Relaxed structures from a DFT study of a Si vacancy near the interface of Si3N4 on Si(001)

They can include metastable forms and reference structures, such as a clean host or a free molecule. Learned potentials proposed many of the starting structures, and made any amorphous part.

A periodic cell (H18N72Si162, charge -1, net moment 1 μB), relaxed in HSE06:
252
Lattice="11.5491 0 0 0 11.5491 0 0.5542 0.4135 28.1478" pbc="T T T"
H 2.448 7.842 0.039
Si 6.536 8.973 0.051
N 6.499 10.664 0.099
N 0.013 4.848 0.19
H 0.35 5.796 0.284
N 4.114 0.27 0.59
Si 9.747 0.427 0.693
N 4.107 3.9 0.668
Si 10.016 4.529 0.983
Si 9.722 8.458 0.957
Si 2.437 11.555 1.13
Si 5.791 3.844 1.258
Si 5.628 11.48 1.409
Si 1.238 2.091 1.462
Si 2.88 7.803 1.465
Si 5.26 7.892 1.629
Si 10.314 2.329 2.021
Si 2.938 3.629 2.023
Si 9.886 6.387 2.377
Si 9.696 10.24 2.446
Si 6.222 1.978 2.577
Si 5.99 5.881 2.576
Si 2.182 9.771 2.633
Si 2.314 5.856 2.711
Si 5.77 9.776 2.954
Si 8.343 2.191 3.699
Si 4.225 2.405 3.807
Si 0.234 6.079 3.834
Si 7.998 6.117 3.797
Si 0.131 10.057 3.824
Si 7.899 9.946 3.945
Si 4.173 6.046 4.106
Si 3.887 9.963 4.225
Si 0.22 0.523 5.148
Si 0.244 3.984 5.069
Si 8.077 4.124 5.109
Si 8.006 0.366 5.228
Si 0.211 8.045 5.161
Si 7.942 7.984 5.242
Si 3.952 0.488 5.278
Si 4.182 4.127 5.399
Si 4.058 7.981 5.428
Si 6 0.394 6.536
Si 2.11 4.115 6.542
Si 9.953 4.128 6.534
Si 2.042 0.34 6.629
Si 9.918 0.275 6.603
Si 6.17 4.137 6.59
Si 2.07 7.967 6.634
Si 6.046 8.004 6.646
Si 9.876 7.965 6.585
Si 9.863 2.23 7.935
Si 2.111 6.018 7.942
Si 9.876 6.03 7.939
Si 6.017 9.964 7.923
Si 2.1 2.249 7.98
Si 6.046 2.248 7.979
Si 6.057 6.054 7.964
Si 2.135 9.908 7.951
Si 9.863 9.881 7.965
Si 4.065 2.236 9.285
Si 7.964 2.226 9.331
Si 0.225 6.018 9.334
Si 4.071 6.037 9.266
Si 7.956 6.047 9.327
Si 0.234 9.85 9.343
Si 4.078 9.871 9.284
Si 7.92 9.88 9.321
Si 0.197 2.233 9.351
Si 0.213 0.261 10.636
Si 4.064 0.266 10.591
Si 7.939 0.275 10.632
Si 0.212 4.141 10.739
Si 4.047 4.149 10.669
Si 7.919 4.149 10.715
Si 0.231 7.907 10.732
Si 4.07 7.928 10.676
Si 7.903 7.932 10.721
Si 5.984 0.283 11.932
Si 9.846 0.19 11.983
Si 2.151 0.266 11.958
Si 5.951 4.146 12.042
Si 2.156 4.14 12.088
Si 9.837 4.136 12.087
Si 2.169 7.893 12.105
Si 5.956 7.892 12.095
Si 9.835 7.865 12.086
Si 9.838 2.125 13.275
Si 5.907 2.184 13.316
Si 2.111 9.907 13.323
Si 6.005 9.923 13.281
Si 2.177 2.16 13.35
Si 9.828 9.816 13.36
Si 2.175 5.985 13.59
Si 5.91 5.967 13.556
Si 9.826 5.984 13.578
Si 7.878 2.062 14.529
Si 11.758 2.065 14.595
Si 4.073 10.047 14.578
Si 7.887 9.772 14.68
Si 11.743 9.812 14.708
Si 4.048 2.223 14.794
Si 7.836 5.882 14.917
Si 11.788 5.962 14.972
Si 4.05 5.953 15.112
Si 7.865 11.754 15.918
Si 4.136 8.239 15.978
Si 11.667 11.754 16.013
Si 4.025 0.301 16.126
Si 7.87 3.772 16.086
Si 11.728 3.825 16.101
Si 7.782 7.896 16.149
Si 11.864 8.005 16.236
Si 4.001 3.823 16.573
H 9.637 9.821 17.128
Si 9.704 0.692 17.274
Si 9.801 3.167 17.276
Si 9.762 8.328 17.288
Si 2.373 8.681 17.403
Si 6.038 11.716 17.379
Si 2.004 11.792 17.404
Si 5.911 8.541 17.479
Si 6.164 3.226 17.65
Si 1.81 3.313 17.736
N 6.096 10.149 18.171
N 2.119 10.245 18.258
N 1.632 1.643 18.48
N 6.272 1.559 18.452
N 2.781 7.432 18.559
N 5.645 7.394 18.764
N 9.799 3.988 18.872
H 6.394 6.717 18.868
H 11.595 7.188 18.873
H 6.836 10.117 18.879
N 6.636 4.33 18.957
N 1.337 4.515 18.952
N 4.015 5.087 19.449
Si 4.178 6.82 19.435
N 11.142 9.867 19.425
Si 9.94 11.132 19.381
Si 1.36 7.323 19.535
Si 9.833 8.693 19.597
Si 8.216 4.046 19.666
Si 11.325 4.234 19.758
Si 1.25 10.131 19.784
Si 0.783 1.353 20.038
N 8.763 10.051 20.1
N 10.675 0.843 20.218
Si 6.396 1.679 20.213
Si 5.361 4.288 20.21
Si 2.469 4.88 20.276
H 10.054 1.621 20.408
N 7.804 2.606 20.608
N 0.486 2.907 20.648
N 1.635 8.716 20.558
N 5.085 2.688 20.704
N 1.73 6.315 20.814
N 1.591 11.518 20.786
H 3.998 10.223 20.857
N 9.296 7.734 20.958
H 6.126 8.676 20.979
N 8.373 5.029 21.075
N 4.147 7.129 21.217
N 10.931 5.045 21.266
N 5.966 0.539 21.49
Si 2.569 7.688 21.537
H 6.494 5.764 21.649
Si 8.344 9.182 21.567
N 5.762 5.07 21.699
Si 9.573 6.127 21.671
N 6.618 9.211 21.69
N 3.071 4.349 21.829
N 3.981 10.357 21.867
Si 11.224 3.465 22.034
Si 8.277 3.575 21.987
Si 4.861 1.762 22.15
Si 2.638 11.427 22.21
Si 4.263 5.658 22.271
Si 5.689 10.543 22.278
N 3.148 1.532 22.354
N 9.757 2.751 22.359
H 11.589 8.627 22.478
H 10.91 11.552 22.703
Si 2.48 3.065 22.837
N 11.284 7.861 23.066
N 2.395 7.974 23.133
N 0.796 3.026 23.2
N 8.936 9.479 23.201
N 9.204 6.393 23.386
N 7.972 3.773 23.697
N 2.037 10.733 23.737
N 10.81 11.471 23.713
N 8.18 0.899 23.824
N 5.419 1.99 23.8
Si 9.775 8.027 23.813
Si 9.071 2.367 23.875
N 4.206 5.849 23.997
Si 1.089 7.331 23.958
N 6.02 10.768 23.996
Si 9.168 11.023 24.139
N 1.362 5.709 24.21
H 4.392 7.855 24.33
Si 2.626 9.176 24.306
Si 6.553 0.833 24.428
N 3.064 3.439 24.38
Si 8.356 5.296 24.475
H 0.615 5.202 24.682
N 4.258 8.783 24.721
Si 0.706 11.422 24.66
Si 11.948 2.662 24.808
Si 2.823 5.084 24.837
N 6.995 6.221 24.949
N 10.242 2.461 25.04
Si 4.443 2.706 25.077
Si 5.466 5.525 25.123
N 1.37 8.369 25.32
Si 5.531 9.723 25.305
N 1.256 1.342 25.367
N 10.03 8.324 25.535
N 8.733 10.773 25.805
N 5.217 4.009 25.874
N 11.941 3.973 25.911
N 9.156 4.896 25.968
N 11.762 10.632 26.043
N 6.545 0.982 26.163
Si 10.282 3.67 26.221
Si 11.596 8.959 26.214
N 3.876 1.601 26.259
N 6.935 8.784 26.301
Si 8.768 9.174 26.345
Si 6.731 7.011 26.503
N 2.827 5.071 26.599
N 4.763 10.521 26.569
N 5.177 6.376 26.674
Si 2.237 1.444 26.776
Si 5.03 0.588 27.017
H 3.959 10.046 26.954
Si 7.975 11.906 26.993
Si 1.426 4.3 27.228
Si 4.445 4.895 27.216
H 10.141 3.22 27.602
Si 8.675 5.114 27.654
N 7.836 6.588 27.698
Si 11.975 10.959 27.726
N 9.05 1.272 27.818
N 1.754 2.733 27.845
N 2.087 11.575 27.797
N 11.573 9.178 27.964
H 7.786 3.024 28.077
N 7.481 4 28.136
H 8.375 7.348 28.095
N 8.821 9.028 28.065

A periodic cell (H18N72Si162, charge -2), relaxed in HSE06:
252
Lattice="11.5491 0 0 0 11.5491 0 0.5542 0.4135 28.1478" pbc="T T T"
H 2.453 7.845 0.045
Si 6.539 8.978 0.071
N 6.491 10.668 0.101
N 0.012 4.852 0.189
H 0.367 5.79 0.311
N 4.111 0.268 0.596
Si 9.749 0.435 0.718
N 4.105 3.903 0.677
Si 10.024 4.53 1.005
Si 9.721 8.457 0.97
Si 2.431 11.554 1.142
Si 5.788 3.847 1.271
Si 5.626 11.484 1.421
Si 1.239 2.089 1.473
Si 2.876 7.809 1.475
Si 5.256 7.892 1.636
Si 2.929 3.638 2.04
Si 10.337 2.336 2.057
Si 9.899 6.398 2.389
Si 9.709 10.236 2.46
Si 6.221 1.981 2.593
Si 5.988 5.885 2.586
Si 2.166 9.77 2.644
Si 2.296 5.869 2.726
Si 5.772 9.776 2.961
Si 8.348 2.188 3.715
Si 4.217 2.403 3.817
Si 8.002 6.116 3.797
Si 0.228 6.101 3.875
Si 7.901 9.947 3.948
Si 0.13 10.057 3.866
Si 4.167 6.045 4.11
Si 3.883 9.964 4.225
Si 0.225 3.924 4.917
Si 0.216 0.581 5.057
Si 8.086 4.127 5.116
Si 0.212 8.056 5.147
Si 8.015 0.36 5.241
Si 7.946 7.983 5.244
Si 3.937 0.484 5.288
Si 4.16 4.127 5.407
Si 4.051 7.982 5.43
Si 5.997 0.39 6.533
Si 2.046 4.119 6.486
Si 10.003 4.13 6.488
Si 1.994 0.33 6.599
Si 9.961 0.262 6.572
Si 6.162 4.138 6.581
Si 2.061 7.967 6.635
Si 6.045 8.003 6.643
Si 9.884 7.963 6.584
Si 9.873 2.229 7.895
Si 2.086 2.252 7.938
Si 2.106 6 7.917
Si 9.877 6.013 7.919
Si 2.136 9.916 7.94
Si 6.015 9.963 7.922
Si 6.044 2.248 7.972
Si 6.054 6.052 7.96
Si 9.858 9.886 7.953
Si 0.195 2.232 9.327
Si 4.049 2.236 9.259
Si 7.977 2.225 9.305
Si 0.224 6.016 9.319
Si 4.061 6.034 9.253
Si 7.961 6.046 9.314
Si 0.232 9.85 9.332
Si 4.073 9.868 9.279
Si 7.922 9.877 9.316
Si 0.211 0.264 10.621
Si 4.06 0.269 10.577
Si 7.939 0.278 10.619
Si 0.211 4.137 10.724
Si 4.043 4.144 10.655
Si 7.92 4.145 10.7
Si 0.23 7.905 10.719
Si 4.067 7.923 10.669
Si 7.901 7.929 10.714
Si 2.148 0.266 11.948
Si 5.983 0.286 11.919
Si 9.846 0.192 11.973
Si 5.95 4.143 12.029
Si 2.153 4.138 12.077
Si 9.837 4.134 12.076
Si 2.166 7.891 12.098
Si 5.954 7.889 12.087
Si 9.834 7.864 12.078
Si 9.837 2.125 13.269
Si 2.175 2.16 13.343
Si 5.907 2.183 13.309
Si 2.11 9.907 13.316
Si 6.002 9.924 13.27
Si 9.827 9.816 13.351
Si 5.91 5.964 13.547
Si 2.172 5.983 13.582
Si 9.826 5.982 13.57
Si 7.877 2.063 14.526
Si 11.758 2.065 14.592
Si 4.072 10.048 14.572
Si 7.885 9.774 14.672
Si 11.742 9.812 14.702
Si 4.047 2.222 14.788
Si 7.835 5.881 14.911
Si 11.787 5.96 14.967
Si 4.049 5.951 15.103
Si 7.864 11.754 15.915
Si 4.134 8.238 15.973
Si 11.668 11.753 16.009
Si 4.025 0.301 16.123
Si 7.87 3.771 16.085
Si 11.727 3.824 16.1
Si 7.78 7.897 16.143
Si 11.862 8.004 16.232
Si 4.001 3.821 16.569
H 9.636 9.821 17.134
Si 9.704 0.691 17.272
Si 9.801 3.166 17.277
Si 9.76 8.327 17.286
Si 2.372 8.679 17.401
Si 6.038 11.716 17.377
Si 2.004 11.791 17.402
Si 5.909 8.54 17.475
Si 6.164 3.227 17.65
Si 1.81 3.312 17.736
N 6.094 10.148 18.169
N 2.119 10.244 18.259
N 1.631 1.641 18.482
N 6.272 1.558 18.455
N 2.782 7.431 18.561
N 5.645 7.396 18.766
N 9.8 3.986 18.876
H 6.394 6.721 18.872
H 11.597 7.189 18.875
H 6.838 10.116 18.875
N 6.636 4.329 18.961
N 1.338 4.512 18.956
Si 4.179 6.82 19.438
N 11.143 9.865 19.428
Si 9.941 11.131 19.38
N 4.016 5.087 19.453
Si 1.361 7.323 19.538
Si 9.834 8.691 19.597
Si 8.217 4.045 19.67
Si 11.325 4.232 19.761
Si 1.251 10.13 19.785
Si 0.783 1.351 20.04
N 8.764 10.049 20.101
N 10.676 0.84 20.22
Si 6.396 1.679 20.215
Si 5.362 4.288 20.214
Si 2.47 4.88 20.28
H 10.055 1.617 20.412
N 7.805 2.605 20.613
N 1.637 8.716 20.561
N 5.086 2.688 20.709
N 0.486 2.904 20.651
N 1.73 6.315 20.816
N 1.592 11.517 20.789
H 4.002 10.231 20.858
N 9.296 7.733 20.96
H 6.131 8.684 20.974
N 8.374 5.028 21.079
N 4.146 7.128 21.221
N 10.933 5.044 21.269
N 5.967 0.538 21.492
Si 2.569 7.688 21.542
Si 8.347 9.182 21.571
N 5.762 5.071 21.702
H 6.496 5.763 21.655
Si 9.575 6.126 21.678
N 6.621 9.212 21.692
N 3.071 4.349 21.832
N 3.983 10.358 21.87
Si 11.226 3.463 22.039
Si 8.28 3.574 21.993
Si 4.863 1.761 22.156
Si 2.639 11.427 22.216
Si 4.264 5.658 22.277
Si 5.691 10.544 22.284
N 3.15 1.532 22.356
N 9.759 2.749 22.363
H 11.589 8.63 22.491
H 10.911 11.551 22.708
Si 2.482 3.065 22.842
N 11.284 7.858 23.07
N 2.393 7.975 23.137
N 0.798 3.026 23.204
N 8.939 9.479 23.203
N 9.205 6.392 23.392
N 7.975 3.773 23.701
N 2.037 10.733 23.74
N 10.812 11.47 23.718
N 8.181 0.9 23.826
N 5.421 1.989 23.804
Si 9.775 8.027 23.821
Si 9.074 2.366 23.881
N 4.209 5.849 24.001
Si 1.089 7.331 23.966
N 6.022 10.767 24
Si 9.169 11.023 24.147
N 1.365 5.709 24.216
H 4.393 7.854 24.333
Si 2.627 9.176 24.313
Si 6.555 0.832 24.436
N 3.068 3.44 24.383
Si 8.358 5.294 24.486
H 0.62 5.202 24.696
N 4.261 8.784 24.72
Si 0.707 11.424 24.669
Si 11.952 2.663 24.815
Si 2.826 5.083 24.845
N 10.246 2.461 25.044
N 6.996 6.219 24.952
Si 4.445 2.704 25.086
Si 5.468 5.525 25.131
N 1.368 8.373 25.324
Si 5.535 9.721 25.312
N 1.262 1.344 25.369
N 10.028 8.329 25.539
N 8.731 10.775 25.808
N 5.218 4.009 25.879
N 11.944 3.974 25.915
N 9.157 4.891 25.975
N 11.761 10.636 26.05
N 6.547 0.984 26.168
Si 10.285 3.668 26.231
Si 11.595 8.963 26.224
N 3.879 1.6 26.263
N 6.934 8.784 26.297
Si 8.764 9.176 26.353
Si 6.734 7.013 26.508
N 2.83 5.071 26.604
N 4.759 10.524 26.565
N 5.18 6.376 26.677
Si 2.24 1.443 26.787
Si 5.032 0.586 27.027
H 3.967 10.043 26.966
Si 7.977 11.909 27.005
Si 1.428 4.3 27.238
Si 4.447 4.895 27.228
H 10.15 3.213 27.61
Si 8.681 5.115 27.67
N 7.845 6.592 27.695
Si 11.972 10.963 27.739
N 9.056 1.27 27.827
N 1.757 2.733 27.85
N 2.088 11.572 27.8
N 11.57 9.18 27.969
H 7.784 3.03 28.09
N 7.477 4.006 28.143
H 8.374 7.35 28.108
N 8.82 9.035 28.069
